Relaxed structures: Rb2TiBr4Cl2

In Rb2TiBr4Cl2, every Rb atom was replaced by K or Cs. Each began in the structure of Rb2TiBr4Cl2, and the atoms and the lattice relaxed within its symmetry.

Rb2TiBr4Cl2 (I4/mmm), relaxed in r2SCAN+rVV10 (our DFT code):
{"group": "I4/mmm", "cell": {"a": 7.303, "c": 10.03}, "sites": [["Br", "8h", 0.2441, 0.2441, 0], ["Cl", "4e", 0, 0, 0.2323], ["Rb", "4d", 0, 0.5, 0.25], ["Ti", "2a", 0, 0, 0]]}

Rb2TiBr4Cl2 (I4/mmm), relaxed in optB88-vdW (CP2K):
{"group": "I4/mmm", "cell": {"a": 7.341, "c": 10.115}, "sites": [["Br", "8h", 0.245, 0.245, 0], ["Cl", "4e", 0, 0, 0.2321], ["Rb", "4d", 0, 0.5, 0.25], ["Ti", "2a", 0, 0, 0]]}

K2TiBr4Cl2 (I4/mmm), unstable to distortion according to a learned potential, relaxed in PBEsol (our DFT code):
{"group": "I4/mmm", "cell": {"a": 7.277, "c": 9.763}, "sites": [["Br", "8h", 0.2441, 0.2441, 0], ["Cl", "4e", 0, 0, 0.2361], ["K", "4d", 0, 0.5, 0.25], ["Ti", "2a", 0, 0, 0]]}

K2TiBr4Cl2 (I4/mmm), unstable to distortion according to a learned potential, relaxed in r2SCAN+rVV10 (our DFT code):
{"group": "I4/mmm", "cell": {"a": 7.279, "c": 9.683}, "sites": [["Br", "8h", 0.2449, 0.2449, 0], ["Cl", "4e", 0, 0, 0.239], ["K", "4d", 0, 0.5, 0.25], ["Ti", "2a", 0, 0, 0]]}

K2TiBr4Cl2 (I4/mmm), unstable to distortion according to a learned potential, relaxed in optB88-vdW (CP2K):
{"group": "I4/mmm", "cell": {"a": 7.317, "c": 9.743}, "sites": [["Br", "8h", 0.2458, 0.2458, 0], ["Cl", "4e", 0, 0, 0.2392], ["K", "4d", 0, 0.5, 0.25], ["Ti", "2a", 0, 0, 0]]}

Cs2TiBr4Cl2 (I4/mmm), relaxed in r2SCAN+rVV10 (our DFT code):
{"group": "I4/mmm", "cell": {"a": 7.392, "c": 10.53}, "sites": [["Br", "8h", 0.2414, 0.2414, 0], ["Cl", "4e", 0, 0, 0.2226], ["Cs", "4d", 0, 0.5, 0.25], ["Ti", "2a", 0, 0, 0]]}

Cs2TiBr4Cl2 (I4/mmm), relaxed in optB88-vdW (CP2K):
{"group": "I4/mmm", "cell": {"a": 7.441, "c": 10.676}, "sites": [["Br", "8h", 0.242, 0.242, 0], ["Cl", "4e", 0, 0, 0.2215], ["Cs", "4d", 0, 0.5, 0.25], ["Ti", "2a", 0, 0, 0]]}

Cs2TiBr4Cl2 (I4/mmm), held on the lattice of Rb2TiBr4Cl2, relaxed in r2SCAN (our DFT code):
{"group": "I4/mmm", "cell": {"a": 7.422, "c": 10.207}, "sites": [["Br", "8h", 0.2405, 0.2405, 0], ["Cl", "4e", 0, 0, 0.2285], ["Cs", "4d", 0, 0.5, 0.25], ["Ti", "2a", 0, 0, 0]]}

Cs2TiBr4Cl2 (I4/mmm), held on the lattice of Rb2TiBr4Cl2, relaxed in PBEsol (our DFT code):
{"group": "I4/mmm", "cell": {"a": 7.314, "c": 10.098}, "sites": [["Br", "8h", 0.2424, 0.2424, 0], ["Cl", "4e", 0, 0, 0.2296], ["Cs", "4d", 0, 0.5, 0.25], ["Ti", "2a", 0, 0, 0]]}

Cs2TiBr4Cl2 (I4/mmm), held on the lattice of Rb2TiBr4Cl2, relaxed in r2SCAN+rVV10 (our DFT code):
{"group": "I4/mmm", "cell": {"a": 7.303, "c": 10.03}, "sites": [["Br", "8h", 0.2437, 0.2437, 0], ["Cl", "4e", 0, 0, 0.2324], ["Cs", "4d", 0, 0.5, 0.25], ["Ti", "2a", 0, 0, 0]]}

Cs2TiBr4Cl2 (I4/mmm), held on the lattice of Rb2TiBr4Cl2, relaxed in optB88-vdW (CP2K):
{"group": "I4/mmm", "cell": {"a": 7.341, "c": 10.114}, "sites": [["Br", "8h", 0.2446, 0.2446, 0], ["Cl", "4e", 0, 0, 0.2323], ["Cs", "4d", 0, 0.5, 0.25], ["Ti", "2a", 0, 0, 0]]}
